Relaxed crystal structures

BaP3 (P21/c), relaxed in r2SCAN+rVV10:
{"group": "P2_1/c", "cell": {"a": 6.501, "b": 7.761, "c": 8.189, "beta": 104.83}, "sites": [["Ba", "4e", 0.1891, 0.1131, 0.3027], ["P", "4e", 0.1967, 0.7284, 0.5421], ["P", "4e", 0.3102, 0.5396, 0.1865], ["P", "4e", 0.4612, 0.6311, 0.4443]]}

CaP3 (P-1), relaxed in r2SCAN+rVV10:
{"group": "P-1", "cell": {"a": 5.573, "b": 5.613, "c": 5.659, "alpha": 69.9, "beta": 79.77, "gamma": 75.07}, "sites": [["Ca", "2i", 0.1779, 0.1409, 0.1432], ["P", "2i", 0.4944, 0.3017, 0.5], ["P", "2i", 0.6288, 0.3244, 0.1053], ["P", "2i", 0.0985, 0.2987, 0.597]]}

NaTaSi2P4 (R3m), relaxed in r2SCAN+rVV10:
{"group": "R3m", "cell": {"a": 3.54, "c": 41.102}, "sites": [["Na", "3a", 0, 0, 0.5], ["Ta", "3a", 0, 0, -0.0005], ["Si", "3a", 0, 0, 0.4212], ["Si", "3a", 0, 0, 0.2444], ["P", "3a", 0, 0, 0.3678], ["P", "3a", 0, 0, 0.2978], ["P", "3a", 0, 0, 0.1134], ["P", "3a", 0, 0, 0.8858]]}

ZnSi3P4 (P2/m), relaxed in r2SCAN+rVV10:
{"group": "P2/m", "cell": {"a": 12.193, "b": 3.632, "c": 8.055, "beta": 110.97}, "sites": [["Zn", "2m", 0.5055, 0, 0.2091], ["Si", "2m", 0.0143, 0, 0.1536], ["Si", "2n", 0.2742, 0.5, 0.2498], ["Si", "2n", 0.2465, 0.5, 0.9474], ["P", "2m", 0.2024, 0, 0.3507], ["P", "2n", 0.0616, 0.5, 0.7511], ["P", "2m", 0.3469, 0, 0.9173], ["P", "2n", 0.4708, 0.5, 0.3565]]}

NaSi2P5 (Cm), relaxed in r2SCAN+rVV10:
{"group": "Cm", "cell": {"a": 16.196, "b": 3.539, "c": 7.396, "beta": 125.49}, "sites": [["Na", "2a", 0.3613, 0, 0.5604], ["Si", "2a", 0.0845, 0, 0.135], ["Si", "2a", 0.6096, 0, 0.5438], ["P", "2a", 0.6793, 0, 0.3534], ["P", "2a", 0.1607, 0, 0.7765], ["P", "2a", 0.4392, 0, 0.2778], ["P", "2a", 0.9292, 0, 1.0773], ["P", "2a", 0.029, 0, 0.7891]]}

NaSi2P5 (C2/m), relaxed in r2SCAN+rVV10:
{"group": "C2/m", "cell": {"a": 15.071, "b": 3.432, "c": 14.925, "beta": 115.3}, "sites": [["Na", "4i", 0.7354, 0, 0.1122], ["Si", "4i", 0.1264, 0, 0.3264], ["Si", "4i", 0.4563, 0, 0.1443], ["P", "4i", 0.6241, 0, 0.2296], ["P", "4i", 0.8944, 0, 0.0474], ["P", "4i", 0.4084, 0, 0.2699], ["P", "4i", 0.993, 0, 0.3659], ["P", "4i", 0.2721, 0, 0.4631]]}

LiSi2P5 (C2/m), relaxed in r2SCAN+rVV10:
{"group": "C2/m", "cell": {"a": 14.163, "b": 3.425, "c": 14.197, "beta": 112.99}, "sites": [["Li", "4i", 0.7325, 0, 0.1002], ["Si", "4i", 0.1277, 0, 0.3197], ["Si", "4i", 0.4517, 0, 0.1365], ["P", "4i", 0.6275, 0, 0.2181], ["P", "4i", 0.8843, 0, 0.0377], ["P", "4i", 0.3982, 0, 0.2671], ["P", "4i", 0.9868, 0, 0.3639], ["P", "4i", 0.276, 0, 0.4623]]}

LiSi2P5 (C2/m), relaxed in r2SCAN+rVV10:
{"group": "C2/m", "cell": {"a": 13.873, "b": 3.407, "c": 14.535, "beta": 108.87}, "sites": [["Li", "4i", 0.8462, 0, 0.4778], ["Si", "4i", 0.4145, 0, 0.1293], ["Si", "4i", 0.0656, 0, 0.3099], ["P", "4i", 0.0234, 0, 0.1442], ["P", "4i", 0.6572, 0, 0.3854], ["P", "4i", 0.9121, 0, 0.3354], ["P", "4i", 0.3293, 0, 0.2428], ["P", "4i", 0.2941, 0, 0.9796]]}

NaSi2P5 (C2/m), relaxed in r2SCAN+rVV10:
{"group": "C2/m", "cell": {"a": 14.312, "b": 3.425, "c": 14.98, "beta": 109.89}, "sites": [["Na", "4i", 0.8638, 0, 0.4867], ["Si", "4i", 0.416, 0, 0.1212], ["Si", "4i", 0.0735, 0, 0.2924], ["P", "4i", 0.0203, 0, 0.1306], ["P", "4i", 0.6634, 0, 0.3645], ["P", "4i", 0.9292, 0, 0.3253], ["P", "4i", 0.3429, 0, 0.2383], ["P", "4i", 0.2909, 0, 0.9783]]}

LiSi2P5 (C2/m), relaxed in r2SCAN+rVV10:
{"group": "C2/m", "cell": {"a": 28.938, "b": 3.414, "c": 6.69, "beta": 100.75}, "sites": [["Li", "2a", 0, 0, 0], ["Li", "2d", 0, 0.5, 0.5], ["Si", "4i", 0.1802, 0, 0.1579], ["Si", "4i", 0.5909, 0, 0.2385], ["P", "4i", 0.6695, 0, 0.3607], ["P", "4i", 0.0525, 0, 0.3342], ["P", "4i", 0.5827, 0, 0.8914], ["P", "4i", 0.1298, 0, 0.8421], ["P", "4i", 0.2561, 0, 0.1147]]}

LiSi2P5 (P21/m), relaxed in r2SCAN+rVV10:
{"group": "P2_1/m", "cell": {"a": 6.992, "b": 3.416, "c": 13.638, "beta": 100.33}, "sites": [["Li", "2e", 0.3648, 0.75, 0.3952], ["Si", "2e", 0.9375, 0.25, 0.1718], ["Si", "2e", 0.7342, 0.75, 0.3333], ["P", "2e", 0.0263, 0.75, 0.2766], ["P", "2e", 0.6803, 0.25, 0.4258], ["P", "2e", 0.5095, 0.75, 0.1913], ["P", "2e", 0.6106, 0.25, 0.1075], ["P", "2e", 0.0941, 0.25, 0.0383]]}
